Relaxed point defects in MgCdGe2As4 (I-4)

Each is one defect in a periodic cell, named by the atoms that it adds and removes. Nearby atoms may have rearranged, and its site needn't be the most stable one. Unless it was free, the lattice is the bulk crystal's, which may come from another functional.

One interstitial C atom (As24CCd6Ge12Mg6, charge +2), loosely relaxed in r2SCAN+rVV10:
49
Lattice="2.9747 -8.9241 -5.571 2.9747 8.9241 -5.571 8.9241 -2.9747 5.571" pbc="T T T"
Cd 5.923 -3.075 -8.295
Ge 8.736 -0.09 -8.287
As 4.425 1.346 -6.945
As 4.432 -4.653 -6.813
As 7.337 -1.385 -6.807
Mg 8.866 -3.14 -5.611
Ge 5.963 -6.041 -5.535
Mg 2.949 -2.999 -5.493
Mg 14.76 -2.984 -5.548
Ge 11.866 -0.056 -5.478
Ge 5.918 0.099 -5.49
Ge 5.899 5.947 -5.508
As 8.606 1.985 -4.566
C 6.865 1.425 -4.332
As 4.553 -7.506 -4.185
As 13.222 -4.549 -4.175
As 10.551 -1.672 -4.222
As 4.536 -1.406 -4.195
As 4.643 4.36 -4.158
As 7.206 -4.494 -4.051
Ge 5.979 2.695 -2.97
Cd 2.984 -5.94 -2.774
Cd 9.134 -5.892 -2.833
Ge 11.926 -3.062 -2.758
Ge 5.81 -2.872 -2.8
Cd 8.968 -0.161 -2.767
Ge 11.835 2.986 -2.804
Cd 8.826 5.873 -2.771
Cd 2.845 -0.036 -2.699
As 7.34 4.129 -1.473
As 10.325 -10.268 -1.385
As 4.48 1.544 -1.391
As 10.362 1.62 -1.404
As 4.447 -4.281 -1.336
As 1.371 -1.68 -1.308
As 7.359 -1.615 -1.347
As 10.431 -4.258 -1.233
As 7.091 -7.696 -1.072
Mg 6.946 -5.028 -1.099
Mg 11.915 0.064 -0.048
Ge 8.864 2.932 -0.01
Ge 8.989 -2.808 0.1
Mg 5.866 -0.044 0.072
As 7.609 -4.374 1.325
As 10.202 -7.433 1.419
As 10.327 -1.333 1.447
As 7.578 1.381 1.393
As 4.231 -1.469 1.47
Ge 8.915 0.002 2.883

One interstitial C atom (As24CCd6Ge12Mg6, charge +4), loosely relaxed in r2SCAN+rVV10:
49
Lattice="2.9747 -8.9241 -5.571 2.9747 8.9241 -5.571 8.9241 -2.9747 5.571" pbc="T T T"
Mg 5.997 -0.025 -11.091
Ge 8.927 -0.033 -8.37
Cd 5.953 -2.942 -8.263
Cd 5.998 2.893 -8.278
As 4.464 -4.65 -6.941
As 7.441 -1.262 -6.904
As 4.401 1.384 -6.848
Ge 5.914 -5.962 -5.538
Mg 8.917 -2.831 -5.52
Ge 11.884 -0.01 -5.537
Ge 5.972 0.065 -5.516
Mg 3.173 3.031 -5.334
As 7.238 -4.368 -4.302
As 4.613 -1.509 -4.266
As 4.637 -7.477 -4.169
As 13.281 -4.376 -4.085
As 10.57 -1.44 -4.096
As 7.306 1.57 -4.112
As 4.697 4.617 -4.132
Ge 5.866 -3.026 -2.832
Cd 3.155 0.021 -2.781
Ge 5.982 3.081 -2.761
Cd 8.652 -5.775 -2.684
Ge 11.911 -2.91 -2.741
Cd 8.801 -0.101 -2.741
As 7.458 -7.653 -1.407
As 4.493 -4.35 -1.355
As 10.462 -4.359 -1.447
As 7.292 -1.726 -1.38
As 1.503 -1.612 -1.399
As 4.491 1.749 -1.381
As 7.379 4.49 -1.374
As 10.356 -10.376 -1.25
As 10.277 1.638 -1.163
Ge 8.825 -3.133 -0.153
Mg 5.987 -6.01 -0.024
Mg 11.918 -5.955 -0.048
Ge 3.071 -2.927 -0.037
Mg 5.893 0.038 -0.045
Ge 8.857 3.29 0.036
C 9.622 0.363 0.171
As 8.091 1.158 1.037
As 10.01 -1.331 1.17
As 10.382 -7.53 1.343
As 7.607 -4.559 1.407
As 4.349 -1.422 1.357
Ge 9.217 -5.929 2.61
Cd 5.977 -2.944 2.702
Ge 8.867 -0.113 3.039

One interstitial C atom (As24CCd6Ge12Mg6), loosely relaxed in r2SCAN+rVV10:
49
Lattice="2.9747 -8.9241 -5.571 2.9747 8.9241 -5.571 8.9241 -2.9747 5.571" pbc="T T T"
Mg 5.926 -0.252 -10.904
C 4.797 -3.614 -8.724
Cd 6.917 -3.084 -8.366
Cd 5.857 2.881 -8.246
As 4.034 -4.472 -7.171
As 7.647 -1.128 -6.924
As 4.264 1.472 -6.679
Ge 5.78 -5.798 -5.783
Mg 8.957 -2.927 -5.589
Ge 5.925 0.064 -5.618
Ge 11.881 -0.042 -5.545
As 4.943 4.176 -4.583
As 7.274 -4.453 -4.375
As 4.562 -7.393 -4.274
As 4.641 -1.543 -4.312
As 10.659 -1.642 -4.166
As 7.419 1.363 -4.186
As 13.182 -4.869 -3.888
Ge 6.04 -8.775 -2.888
Cd 8.942 -5.94 -2.922
Ge 5.992 -3.01 -2.927
Cd 2.946 -0.047 -2.932
Ge 6.061 2.885 -2.885
Ge 11.882 2.964 -2.785
Cd 8.876 5.918 -2.807
Cd 9.048 -0.149 -2.739
Ge 11.966 -3.022 -2.612
As 4.331 1.752 -1.57
As 4.549 -4.314 -1.499
As 7.513 -7.543 -1.393
As 10.281 -4.265 -1.394
As 1.482 -1.639 -1.385
As 7.321 -1.622 -1.427
As 10.399 1.651 -1.377
As 7.339 4.299 -1.412
As 10.359 -10.463 -1.203
Mg 5.781 0.086 -0.211
Ge 3.122 -2.935 -0.132
Mg 5.946 -5.963 -0.032
Mg 11.699 -5.843 0.048
Ge 8.805 -2.93 -0.028
Ge 8.793 2.922 -0.039
Mg 11.295 0.875 0.884
As 10.191 -1.463 1.333
As 4.365 -1.414 1.325
As 7.463 1.33 1.282
As 10.241 -7.465 1.417
As 7.561 -4.493 1.371
Ge 8.688 -0.229 2.79

One interstitial C atom (As24CCd6Ge12Mg6, charge -2), loosely relaxed in r2SCAN+rVV10:
49
Lattice="2.9747 -8.9241 -5.571 2.9747 8.9241 -5.571 8.9241 -2.9747 5.571" pbc="T T T"
Cd 5.95 -2.749 -7.997
As 4.529 -4.755 -6.956
As 4.557 1.446 -6.796
As 7.699 -1.348 -6.736
Mg 3.123 -2.896 -5.849
Mg 9.247 -3.207 -5.6
Mg 8.816 2.916 -5.616
Ge 5.732 5.976 -5.641
Ge 5.983 -6.07 -5.53
Ge 6.059 0.002 -5.529
Mg 2.861 2.684 -5.342
As 3.79 4.859 -4.515
As 7.284 -4.423 -4.256
As 4.629 -1.509 -4.261
As 4.571 -7.514 -4.164
As 10.498 -1.393 -4.211
As 7.163 1.635 -4.118
As 13.249 -4.211 -3.829
Ge 5.979 -8.96 -2.794
Cd 2.939 -5.861 -2.846
Cd 8.962 -5.88 -2.815
Ge 5.928 -2.968 -2.811
Cd 3.093 0.041 -2.771
Cd 8.845 0.19 -2.757
Ge 11.858 -2.681 -2.665
Ge 5.835 3.292 -2.747
Cd 8.817 5.823 -2.724
As 11.029 1.203 -1.741
As 1.433 -1.543 -1.533
As 10.371 -10.343 -1.357
As 7.434 -7.552 -1.426
As 4.416 -4.261 -1.362
As 10.426 -4.179 -1.381
As 7.401 -1.602 -1.405
As 4.581 1.635 -1.327
As 7.747 3.961 -1.218
Ge 8.923 -8.91 -0.056
Ge 8.793 -3.026 -0.016
C 11.006 1.924 0.033
Mg 11.847 5.863 0.027
Mg 5.973 -0.017 0.095
Ge 9.365 2.914 0.402
As 10.439 -7.358 1.06
As 7.499 -4.562 1.313
As 4.255 -1.554 1.359
As 10.094 -1.641 1.467
As 7.674 1.474 1.459
Ge 9.087 -5.973 2.527
Ge 8.882 -0.074 2.847

One interstitial C atom (As24CCd6Ge12Mg6, charge -1, atomic moments summing to 0.5 μB), loosely relaxed in r2SCAN+rVV10:
49
Lattice="2.9747 -8.9241 -5.571 2.9747 8.9241 -5.571 8.9241 -2.9747 5.571" pbc="T T T"
Cd 5.842 -2.983 -8.349
Cd 5.868 2.972 -8.211
As 7.533 -1.465 -7.052
As 4.346 -4.6 -6.922
As 4.534 1.211 -6.774
Ge 5.767 -5.96 -5.483
Mg 2.995 -2.876 -5.525
Ge 6.282 -0.068 -5.538
Mg 8.77 2.569 -5.406
Mg 8.83 -2.84 -5.298
C 7.592 0.924 -4.543
As 4.411 4.575 -4.364
As 13.248 -4.482 -4.266
As 10.835 -1.594 -4.244
As 4.739 -1.492 -4.183
As 4.52 -7.49 -4.073
As 7.179 -4.478 -4.148
Cd 9.05 -0.198 -3.121
As 7.358 1.984 -3.019
Cd 3.061 0.079 -2.877
Ge 6.016 -8.965 -2.82
Cd 8.932 -5.963 -2.838
Ge 5.888 -3.056 -2.695
Ge 12.042 -3.038 -2.742
Ge 5.594 3.476 -2.607
As 10.474 -10.292 -1.469
As 7.462 -1.651 -1.48
As 1.513 -1.593 -1.503
As 10.397 1.612 -1.492
As 7.474 -7.616 -1.38
As 10.425 -4.311 -1.403
As 4.34 1.825 -1.339
As 4.483 -4.404 -1.199
As 7.307 4.597 -1.182
Mg 5.981 0.111 -0.252
Ge 9.052 -8.922 -0.06
Ge 2.941 -2.924 -0.056
Mg 11.848 -0.052 -0.127
Ge 8.866 3.001 -0.115
Ge 8.867 -3.003 -0.035
Mg 0.039 -0.021 -0.039
As 4.358 -1.4 1.221
As 7.499 -4.572 1.284
As 10.236 -1.479 1.307
As 7.571 1.471 1.285
As 10.321 -7.397 1.379
Ge 8.908 -5.945 2.729
Cd 5.89 -2.987 2.708
Ge 8.918 0.011 2.705

One interstitial C atom (As24CCd6Ge12Mg6, charge +1, atomic moments summing to 0.5 μB), loosely relaxed in r2SCAN+rVV10:
49
Lattice="2.9747 -8.9241 -5.571 2.9747 8.9241 -5.571 8.9241 -2.9747 5.571" pbc="T T T"
Cd 5.93 2.925 -8.368
Ge 8.877 0 -8.331
Cd 6.035 -2.983 -8.203
As 4.415 -4.586 -6.875
As 4.409 1.39 -6.882
As 7.397 -1.164 -6.779
Mg 8.82 -2.997 -5.628
Mg 14.81 -2.963 -5.569
Ge 5.913 -5.941 -5.543
Mg 2.973 -2.917 -5.516
Ge 5.875 5.949 -5.546
Ge 5.935 0.24 -5.328
As 10.852 -1.819 -4.413
As 4.499 4.418 -4.253
As 4.59 -7.479 -4.202
As 13.317 -4.596 -4.215
As 7.238 -4.434 -4.148
As 4.618 -1.441 -4.139
C 6.755 1.532 -4.037
As 8.622 1.453 -3.999
Ge 5.834 2.85 -2.916
Cd 8.956 -5.916 -2.808
Ge 12.07 -3.113 -2.752
Cd 9.165 -0.839 -2.813
Cd 8.866 5.952 -2.764
Ge 5.884 -2.979 -2.75
Cd 2.901 -0.009 -2.743
As 10.052 1.728 -1.708
As 7.26 4.289 -1.487
As 10.444 -10.235 -1.425
As 7.453 -7.608 -1.428
As 4.383 -4.308 -1.364
As 10.442 -4.287 -1.359
As 1.383 -1.663 -1.347
As 7.336 -1.669 -1.274
As 4.413 1.637 -1.35
Mg 6.236 -5.653 -0.237
Mg 11.714 0.148 -0.231
Ge 8.975 -8.903 -0.043
Ge 9.01 -2.89 0.04
Mg 5.869 0.04 0.043
Ge 8.775 3.026 -0.027
As 10.258 -7.415 1.385
As 7.673 -4.342 1.396
As 4.237 -1.478 1.394
As 10.346 -1.352 1.36
As 7.569 1.465 1.373
Ge 8.897 -5.938 2.735
Ge 8.955 0.041 2.777

One interstitial C atom (As24CCd6Ge12Mg6, charge +3, atomic moments summing to 0.5 μB), loosely relaxed in r2SCAN+rVV10:
49
Lattice="2.9747 -8.9241 -5.571 2.9747 8.9241 -5.571 8.9241 -2.9747 5.571" pbc="T T T"
Mg 6.033 -0.023 -11.064
Cd 5.922 -2.97 -8.306
Cd 5.975 2.917 -8.305
As 7.4 -1.255 -6.958
As 4.472 -4.627 -6.894
As 4.364 1.393 -6.889
Mg 8.877 -2.842 -5.596
Ge 5.924 0.067 -5.573
Ge 5.958 -5.948 -5.543
Mg 2.983 -2.991 -5.55
Ge 11.912 -0.006 -5.499
Mg 3.162 3.134 -5.439
As 7.275 -4.369 -4.274
As 4.662 -7.442 -4.164
As 4.631 -1.507 -4.249
As 10.551 -1.495 -4.168
As 7.272 1.548 -4.189
As 4.71 4.632 -4.161
As 13.265 -4.372 -4.113
Cd 8.717 -0.198 -2.869
Ge 5.961 -8.935 -2.794
Ge 5.887 -3.024 -2.81
Ge 11.874 -2.929 -2.758
Cd 3.112 0.041 -2.82
Ge 5.97 3.053 -2.807
Ge 12.028 2.878 -2.726
Cd 8.67 -5.791 -2.648
As 7.462 -7.658 -1.367
As 10.467 -4.373 -1.409
As 4.489 -4.345 -1.352
As 1.514 -1.599 -1.393
As 10.082 1.618 -1.363
As 4.505 1.73 -1.395
As 7.356 4.471 -1.41
As 7.317 -1.76 -1.331
As 10.397 -10.358 -1.228
Ge 8.85 -3.143 -0.062
Mg 5.954 0.06 -0.055
Mg 5.996 -5.98 0
Ge 3.09 -2.883 -0.034
Ge 8.846 3.284 0.015
C 9.828 0.41 0.28
As 8.182 1.119 1.011
As 10.108 -1.347 1.209
As 10.325 -7.472 1.405
As 4.384 -1.382 1.362
As 7.6 -4.576 1.493
Cd 5.98 -2.916 2.737
Ge 8.918 -0.106 3.047
